Relaxed surfaces of Hf2TiSi2 (P4/mbm)

Miller indices refer to the conventional cell with roughly a = 6.8 Å, c = 3.7 Å. A slab's termination, or an adsorbate's site, needn't be the most stable one. Unless it was free, the lattice is the bulk crystal's, which may come from another functional.

A (211) slab (40 Hf, 40 Si and 20 Ti atoms), relaxed in PBEsol:
100
Lattice="9.9819 0 0 -4.5802 14.4089 0 0 0 26.6707" pbc="T T F"
Ti 1.734 0.555 7.862
Si 4.591 3.383 8.321
Si -1.477 7.06 8.282
Si -2.692 10.59 8.307
Si 1.2 14.28 8.26
Hf 1.17 6.632 8.435
Hf 3.853 13.838 8.437
Si -0.39 1.899 8.733
Hf 6.252 5.641 8.707
Hf -1.03 12.832 8.689
Hf 1.878 3.31 8.841
Ti -0.893 4.535 8.787
Si 2.251 9.137 8.777
Hf 4.574 10.501 8.804
Ti 1.866 11.74 8.815
Si -3.763 12.683 8.837
Si 3.521 5.428 8.908
Hf 6.851 2.262 9.159
Hf -0.439 9.468 9.162
Ti 3.949 1.259 9.673
Ti 6.821 8.511 9.824
Hf 3.909 7.529 10.474
Hf 1.188 0.3 10.585
Si 8.479 0.734 10.733
Si 7.354 4.307 10.743
Si 1.203 7.949 10.725
Si 0.067 11.508 10.747
Hf -1.063 6.57 10.95
Hf 1.62 13.789 10.942
Ti 1.775 5.327 10.993
Hf -2.675 11.309 11.048
Ti 4.448 12.522 10.964
Hf 4.626 4.074 11.068
Si 2.363 2.721 11.309
Si 6.175 6.361 11.283
Si 5.065 9.93 11.271
Si -1.098 13.561 11.295
Hf -0.367 3.111 11.386
Hf 2.334 10.319 11.384
Ti 6.786 2.167 12.229
Ti -0.518 9.363 12.202
Hf 3.923 1.176 12.942
Hf 6.612 8.381 12.93
Si 0.05 5.155 13.03
Si 3.886 8.748 13.023
Si 2.742 12.363 13.022
Si 1.189 1.554 13.06
Hf 8.913 0.184 13.276
Ti 4.462 6.178 13.335
Hf 1.628 7.394 13.263
Ti -2.819 13.382 13.335
Hf 7.296 4.962 13.408
Hf 0.011 12.172 13.394
Si 5.038 3.607 13.648
Si -1.108 7.2 13.641
Si -2.246 10.801 13.611
Si 1.602 14.402 13.649
Hf 2.312 3.975 13.74
Hf 5.001 11.18 13.729
Ti 2.138 10.189 14.441
Ti -0.54 2.993 14.469
Hf 6.591 2.037 15.287
Hf -0.69 9.244 15.285
Si 3.859 2.425 15.399
Si 2.749 5.994 15.387
Si 6.562 9.635 15.362
Si 5.442 13.204 15.375
Hf 1.617 1.047 15.622
Hf 4.298 8.281 15.603
Hf 0.006 5.785 15.721
Ti 7.149 7.029 15.678
Hf 2.724 12.975 15.729
Ti -0.104 14.243 15.707
Si 8.857 0.848 15.924
Si 7.721 4.406 15.945
Si 1.57 8.048 15.928
Si 0.445 11.622 15.937
Hf -2.246 12.056 16.086
Hf 5.015 4.827 16.197
Ti 2.103 3.845 16.847
Ti 4.976 11.096 16.997
Hf -0.619 2.888 17.509
Hf 2.073 10.093 17.511
Si 5.403 6.927 17.763
Hf 7.046 9.046 17.829
Si -1.875 14.082 17.833
Ti 7.059 0.615 17.855
Hf 4.35 1.854 17.866
Si 6.674 3.218 17.893
Ti -0.164 7.821 17.883
Si -0.667 10.457 17.938
Hf 2.673 6.715 17.964
Hf 5.374 13.933 17.981
Hf 7.755 5.724 18.236
Hf 0.491 12.926 18.234
Si 1.634 1.765 18.364
Si 0.42 5.296 18.389
Si 4.333 8.972 18.35
Si 3.144 12.485 18.41
Ti -2.792 11.801 18.809

A (211) slab (20 Hf, 20 Si and 10 Ti atoms), relaxed in PBEsol with the first 17 atoms held:
50
Lattice="7.6941 0 0 -3.504 9.3467 0 0 0 25.9098" pbc="T T F"
Hf -1.567 6.033 10.95
Ti -1.409 9.129 11.001
Hf 2.253 2.878 11.053
Si 4.316 1.232 11.284
Si -0.407 3.556 11.296
Hf 1.404 7.89 11.407
Ti 3.314 5.569 12.168
Hf 5.224 3.249 12.929
Si -0.659 7.582 13.041
Si 5.816 0.559 13.053
Ti 0.343 2.01 13.335
Hf 4.375 8.26 13.284
Hf 0.501 5.105 13.387
Si 2.564 3.46 13.618
Si -2.159 5.784 13.63
Hf 3.156 0.771 13.742
Ti 1.562 7.797 14.502
Ti 6.556 1.432 7.868
Si 2.918 3.111 8.31
Si -1.899 5.452 8.267
Hf -2.413 8.094 8.446
Hf 0.239 3.88 8.684
Si 2.549 8.316 8.741
Hf 3.913 0.582 8.828
Si 1.318 1.376 8.837
Ti 0.249 6.931 8.791
Hf 3.187 5.626 9.147
Ti 5.131 3.254 9.679
Hf 6.995 1.008 10.59
Si 1.103 5.367 10.732
Si 4.037 7.682 10.734
Hf 3.479 5.456 15.279
Si 1.12 0.469 15.386
Si 4.069 2.761 15.384
Hf 6.146 1.133 15.605
Ti -1.409 4.246 15.687
Hf -1.23 7.322 15.723
Si 0.857 5.686 15.941
Si 3.798 7.996 15.941
Hf 1.411 3.006 16.188
Ti 3.356 0.618 16.847
Hf 1.705 7.756 17.518
Si -0.707 2.651 17.754
Hf 4.406 3.416 17.859
Si 2.333 5.12 17.884
Ti 4.623 6.408 17.868
Hf 0.477 0.173 17.964
Hf -0.385 5.253 18.239
Si 5.473 0.915 18.342
Si -0.923 7.879 18.395

A (201) slab (20 Hf, 20 Si and 10 Ti atoms), relaxed in PBEsol:
50
Lattice="6.7616 0 0 0 9.9819 0 0 0 26.2043" pbc="T T F"
Si 4.298 4.647 7.449
Si 5.845 9.638 7.449
Hf 4.565 1.907 7.88
Hf 5.578 6.898 7.88
Ti 6.711 4.181 8.304
Ti 3.431 9.172 8.304
Hf 1.171 1.228 8.551
Si 2.504 3.523 8.611
Hf 2.21 6.219 8.551
Si 0.877 8.514 8.611
Si 5.912 2.368 10.021
Si 4.23 7.359 10.021
Hf 4.531 4.61 10.247
Hf 5.611 9.601 10.247
Ti 3.368 1.736 10.563
Ti 0.012 6.727 10.563
Hf 1.208 3.907 10.985
Hf 2.173 8.898 10.985
Si 0.861 1.195 11.248
Si 2.52 6.185 11.248
Si 4.227 0.049 12.463
Si 5.915 5.04 12.463
Hf 5.59 2.304 12.738
Hf 4.553 7.295 12.738
Ti 3.381 4.462 13.102
Ti 0 9.453 13.102
Hf 2.209 1.629 13.466
Hf 1.172 6.62 13.466
Si 0.846 3.884 13.741
Si 2.534 8.875 13.741
Si 4.242 2.739 14.956
Si 5.9 7.73 14.956
Hf 4.589 0.026 15.22
Hf 5.554 5.017 15.22
Ti 6.749 2.197 15.642
Ti 3.393 7.188 15.642
Hf 2.23 4.314 15.958
Hf 1.15 9.305 15.958
Si 2.531 1.565 16.184
Si 0.85 6.556 16.184
Si 5.884 0.41 17.593
Si 4.258 5.401 17.593
Hf 4.552 2.705 17.653
Hf 5.59 7.696 17.653
Ti 0.05 4.743 17.9
Ti 3.331 9.734 17.9
Hf 1.184 2.027 18.324
Hf 2.197 7.018 18.324
Si 2.464 4.277 18.756
Si 0.917 9.268 18.756

A (100) slab (16 Hf, 16 Si and 8 Ti atoms), relaxed in PBEsol:
40
Lattice="3.6715 0 0 0 13.5232 0 0 0 28.5232" pbc="T T F"
Ti 1.836 0.02 7.703
Si 1.836 11.003 8.302
Si 1.836 4.068 8.381
Hf 0 2.196 8.709
Hf 0 9.18 8.81
Hf 0 5.513 9.644
Hf 0 12.362 9.7
Si 1.836 7.632 9.957
Si 1.836 0.861 10.074
Ti 1.836 3.359 10.921
Ti 1.836 10.144 10.88
Si 1.836 5.901 11.675
Si 1.836 12.669 11.77
Hf 0 7.939 12.008
Hf 0 1.174 12.088
Hf 0 4.558 13.055
Hf 0 11.338 13.121
Si 1.836 2.515 13.432
Si 1.836 9.29 13.391
Ti 1.836 6.77 14.216
Ti 1.836 13.515 14.307
Si 1.836 4.247 15.091
Si 1.836 10.995 15.132
Hf 0 8.947 15.402
Hf 0 2.204 15.468
Hf 0 5.588 16.436
Hf 0 12.346 16.515
Si 1.836 0.86 16.848
Si 1.836 7.616 16.754
Ti 1.836 3.403 17.602
Ti 1.836 10.141 17.643
Si 1.836 5.9 18.449
Si 1.836 12.652 18.566
Hf 0 7.923 18.824
Hf 0 1.248 18.879
Hf 0 11.104 19.713
Hf 0 4.566 19.815
Si 1.836 2.694 20.142
Si 1.836 9.282 20.221
Ti 1.836 6.741 20.82

A (310) slab (20 Hf, 20 Si and 10 Ti atoms), relaxed in PBEsol:
50
Lattice="3.6715 0 0 0 21.382 0 0 0 24.611" pbc="T T F"
Si 1.836 19.105 7.59
Hf 0 12.665 7.711
Hf 0 8.842 7.89
Si 1.836 1.603 7.965
Si 1.836 6.927 7.958
Ti 1.836 14.963 8.123
Ti 1.836 4.252 8.168
Hf 0 20.909 8.319
Si 1.836 10.711 8.476
Hf 0 17.437 8.474
Hf 0 6.071 9.716
Si 1.836 12.861 9.651
Hf 0 2.565 9.8
Si 1.836 0.537 10.133
Ti 1.836 8.559 10.127
Si 1.836 16.575 10.179
Ti 1.836 19.234 10.209
Hf 0 11.023 10.538
Hf 0 14.557 10.508
Si 1.836 4.247 10.723
Si 1.836 6.422 11.765
Hf 0 21.075 11.865
Hf 0 17.518 12.005
Ti 1.836 2.138 12.305
Si 1.836 10.172 12.261
Ti 1.836 12.829 12.305
Si 1.836 15.487 12.35
Hf 0 8.14 12.606
Hf 0 4.583 12.746
Si 1.836 19.237 12.846
Si 1.836 0.029 13.888
Hf 0 11.101 14.103
Hf 0 14.636 14.073
Ti 1.836 6.425 14.402
Si 1.836 9.083 14.432
Si 1.836 3.74 14.478
Ti 1.836 17.099 14.484
Hf 0 1.711 14.811
Hf 0 19.588 14.894
Si 1.836 12.797 14.96
Hf 0 8.221 16.137
Si 1.836 14.948 16.135
Hf 0 4.749 16.292
Ti 1.836 0.024 16.442
Ti 1.836 10.696 16.488
Si 1.836 2.673 16.646
Hf 0 16.816 16.721
Si 1.836 18.731 16.653
Hf 0 12.994 16.9
Si 1.836 6.554 17.021

A (210) slab (32 Hf, 32 Si and 16 Ti atoms), relaxed in PBEsol:
80
Lattice="3.6715 0 0 0 30.2387 0 0 0 27.2292" pbc="T T F"
Hf 0 0.763 7.641
Ti 1.836 3.114 7.741
Hf 0 5.452 7.844
Hf 0 12.022 8.335
Hf 0 27.25 8.287
Si 1.836 25.363 8.576
Si 1.836 29.174 8.644
Si 1.836 10.146 8.727
Si 1.836 13.876 8.656
Ti 1.836 22.719 9.13
Ti 1.836 7.48 9.181
Si 1.836 20.063 9.29
Si 1.836 16.191 9.418
Si 1.836 1.213 9.527
Si 1.836 4.93 9.579
Hf 0 18.06 9.926
Hf 0 2.986 10.156
Hf 0 24.734 10.421
Ti 1.836 27.258 10.544
Hf 0 9.56 10.587
Hf 0 14.561 10.571
Ti 1.836 12.034 10.674
Hf 0 29.755 10.653
Hf 0 21.261 10.978
Hf 0 6.113 11.228
Si 1.836 19.28 11.584
Si 1.836 23.057 11.652
Si 1.836 7.908 11.816
Si 1.836 4.16 11.863
Ti 1.836 16.624 12.044
Ti 1.836 1.508 12.179
Si 1.836 13.98 12.442
Si 1.836 25.355 12.416
Si 1.836 29.124 12.472
Si 1.836 10.188 12.569
Hf 0 12.016 13.143
Hf 0 27.153 13.073
Hf 0 18.7 13.429
Ti 1.836 21.156 13.501
Hf 0 3.549 13.642
Hf 0 23.666 13.587
Ti 1.836 6.058 13.728
Hf 0 8.515 13.8
Hf 0 15.199 14.086
Hf 0 0.062 14.156
Si 1.836 17.027 14.66
Si 1.836 1.86 14.814
Si 1.836 13.235 14.787
Si 1.836 28.33 14.757
Ti 1.836 25.707 15.05
Ti 1.836 10.591 15.185
Si 1.836 19.307 15.414
Si 1.836 23.055 15.366
Si 1.836 4.158 15.577
Si 1.836 7.935 15.646
Hf 0 21.101 16.002
Hf 0 5.954 16.252
Ti 1.836 15.181 16.555
Hf 0 17.654 16.642
Hf 0 27.699 16.577
Hf 0 12.653 16.659
Ti 1.836 30.196 16.685
Hf 0 2.481 16.808
Hf 0 24.229 17.073
Hf 0 9.155 17.303
Si 1.836 22.285 17.65
Si 1.836 26.002 17.702
Si 1.836 11.024 17.811
Si 1.836 7.152 17.939
Ti 1.836 19.735 18.048
Ti 1.836 4.496 18.099
Si 1.836 17.068 18.502
Si 1.836 13.339 18.573
Si 1.836 28.28 18.585
Si 1.836 1.851 18.653
Hf 0 15.193 18.894
Hf 0 30.203 18.942
Hf 0 21.763 19.385
Ti 1.836 24.101 19.488
Hf 0 26.452 19.588

A (221) slab (24 Hf, 24 Si and 12 Ti atoms), relaxed in PBEsol:
60
Lattice="9.5623 0 0 4.7812 8.7624 0 0 0 27.0201" pbc="T T F"
Si 12.097 5.135 7.399
Hf 13.549 7.33 7.789
Hf 2.424 2.68 8.248
Si 1.21 0.221 8.442
Si 3.63 0.157 8.474
Ti 4.73 4.694 8.616
Ti 9.701 4.758 8.605
Hf 7.066 6.576 8.986
Si 7.213 3.905 9.22
Hf 8.875 1.741 9.545
Si 11.897 8.439 9.453
Hf 5.44 1.781 9.563
Hf 11.983 5.788 10.105
Ti 9.536 7.653 10.423
Si 10.741 3.329 10.524
Ti 4.77 7.688 10.505
Si 3.599 3.331 10.572
Hf 2.381 0.877 10.907
Hf 8.823 4.863 11.439
Si 7.184 2.667 11.474
Hf 5.541 4.847 11.492
Si 7.167 7.07 11.514
Hf 7.176 0.083 12.109
Ti 4.779 2.028 12.53
Ti 9.563 2.006 12.507
Si 3.596 6.39 12.511
Si 10.737 6.397 12.498
Hf 2.373 3.955 12.936
Si 2.379 1.367 13.505
Si 7.183 5.723 13.515
Hf 5.502 7.916 13.517
Hf 8.841 7.936 13.503
Hf 7.19 3.134 14.084
Si 5.967 0.699 14.509
Si 8.388 0.693 14.522
Ti 4.783 5.062 14.49
Ti 9.561 5.083 14.513
Hf 11.948 7.006 14.911
Si 2.396 0.02 15.506
Hf 4.021 2.243 15.528
Si 11.94 4.422 15.546
Hf 10.302 2.227 15.581
Hf 7.182 6.213 16.113
Si 5.963 3.759 16.448
Si 8.383 3.76 16.497
Ti 9.574 8.164 16.515
Ti 4.808 8.199 16.597
Hf 7.141 1.301 16.915
Hf 4.122 5.309 17.457
Hf 10.249 5.348 17.475
Si 12.009 7.413 17.567
Si 2.349 3.184 17.8
Hf 2.497 0.514 18.035
Ti 9.424 2.331 18.415
Ti 4.832 2.395 18.404
Si 5.932 6.933 18.546
Si 8.352 6.868 18.578
Hf 7.138 4.409 18.772
Hf 10.357 8.522 19.231
Si 7.028 1.955 19.621

A (111) slab (32 Hf, 32 Si and 16 Ti atoms), relaxed in PBEsol:
80
Lattice="7.6941 0 0 -3.504 14.9839 0 0 0 26.6479" pbc="T T F"
Si -2.181 9.415 7.53
Si -0.76 11.227 7.531
Hf 6.07 4.313 8.14
Hf 4.353 11.819 8.07
Si 2.273 13.527 8.15
Si 3.97 5.938 8.172
Hf 5.269 1.061 9.049
Ti 3.31 3.551 9.048
Hf 1.393 5.853 9.046
Ti -1.493 7.222 8.992
Hf 3.524 8.531 8.974
Ti 1.509 11.067 8.993
Hf -0.351 13.37 8.979
Ti -3.267 14.739 9.059
Si 2.525 1.039 9.455
Si 0.816 8.513 9.471
Hf 0.444 2.699 10.003
Hf -1.259 10.155 10.048
Si 3.757 10.727 10.429
Si -2.424 12.632 10.44
Si 5.502 3.245 10.479
Si -0.694 5.145 10.464
Hf 4.334 5.707 10.866
Hf 2.591 13.212 10.868
Si 2.271 7.361 11.127
Si 0.511 14.841 11.123
Hf 3.429 2.419 11.845
Hf -0.357 7.349 11.842
Hf 1.685 9.923 11.841
Hf -2.116 14.83 11.848
Ti 6.277 1.125 11.867
Ti 1.544 4.87 11.873
Ti 4.522 8.623 11.883
Ti -0.198 12.363 11.874
Si 0.795 2.419 12.597
Si -0.955 9.912 12.618
Hf 6.44 4.05 12.919
Hf 4.684 11.54 12.906
Si 3.777 4.606 13.322
Si 5.289 6.512 13.323
Si 2.026 12.097 13.325
Si 3.537 14.002 13.325
Hf 2.63 7.068 13.742
Hf 0.874 14.559 13.729
Si 0.575 8.697 14.03
Si 2.329 1.206 14.051
Hf 7.389 1.206 14.803
Ti 4.542 2.5 14.781
Hf 1.736 3.778 14.8
Ti -0.182 6.245 14.773
Hf 5.629 8.685 14.807
Ti 2.793 9.985 14.764
Hf -0.022 11.259 14.806
Ti -1.924 13.738 14.774
Si 6.803 3.768 15.524
Si 5.043 11.247 15.521
Hf 4.724 5.397 15.78
Hf 2.981 12.902 15.782
Si 5.316 0.379 16.169
Si 2.044 5.976 16.208
Si 3.557 7.882 16.219
Si 0.314 13.464 16.184
Hf 2.68 0.925 16.645
Hf 0.879 8.454 16.6
Si 0.599 2.586 17.193
Si -1.196 10.095 17.177
Ti 7.508 0.074 17.6
Hf 5.549 2.563 17.599
Ti 2.887 3.869 17.588
Hf -1.772 12.755 17.602
Hf -0.029 5.239 17.669
Ti 5.805 7.542 17.655
Hf 3.79 10.077 17.674
Ti 1.113 11.386 17.656
Si 5.041 5.082 18.498
Si 3.345 12.671 18.476
Hf 1.245 14.295 18.508
Hf 2.961 6.79 18.578
Si 0.38 7.381 19.117
Si 1.801 9.194 19.118

A (301) slab (24 Hf, 24 Si and 12 Ti atoms), relaxed in PBEsol with the first 24 atoms held:
60
Lattice="6.7616 0 0 0 12.9244 0 0 0 26.4824" pbc="T T F"
Si 0.854 12.273 11.109
Ti 0 7.822 11.342
Hf 2.204 10.003 11.299
Hf 4.558 5.642 11.384
Si 5.908 3.371 11.574
Si 2.527 7.376 12.069
Hf 5.585 0.745 12.345
Ti 3.381 2.925 12.302
Hf 1.177 5.105 12.26
Si 4.235 11.398 12.535
Si 0.854 2.478 13.03
Hf 2.204 0.207 13.22
Hf 4.558 8.771 13.305
Ti 0 10.951 13.262
Si 5.908 6.5 13.495
Si 2.527 10.505 13.99
Ti 3.381 6.054 14.223
Hf 1.177 8.234 14.18
Hf 5.585 3.874 14.265
Si 4.235 1.603 14.456
Si 0.854 5.607 14.951
Hf 2.204 3.336 15.141
Ti 0 1.156 15.183
Hf 4.558 11.9 15.226
Si 5.836 10.06 7.7
Hf 4.557 12.371 7.713
Ti 6.759 1.553 7.75
Si 2.561 1.161 8.104
Hf 1.174 11.837 8.452
Si 4.292 5.152 8.629
Hf 5.595 7.438 8.644
Ti 3.435 9.751 8.601
Si 0.887 9.173 9.046
Hf 2.202 6.889 9.424
Hf 4.527 2.496 9.469
Ti 6.713 4.737 9.481
Si 5.912 0.256 9.719
Si 2.527 4.289 10.067
Hf 1.187 1.98 10.309
Hf 5.61 10.542 10.443
Ti 3.378 12.692 10.373
Si 4.231 8.298 10.636
Si 5.895 9.619 15.414
Si 2.521 0.68 15.878
Ti 3.374 9.202 16.11
Hf 1.147 11.35 16.084
Hf 5.558 7.004 16.199
Si 4.248 4.692 16.465
Si 0.851 8.721 16.858
Ti 0.037 4.121 16.975
Hf 2.274 6.455 17.012
Hf 4.547 2.083 17.105
Si 5.87 12.725 17.459
Hf 1.15 1.536 17.879
Si 2.451 3.829 17.894
Ti 3.31 12.189 17.924
Hf 5.512 10.069 18.058
Si 4.118 7.842 18.329
Hf 2.329 9.674 18.773
Si 0.885 11.851 18.843
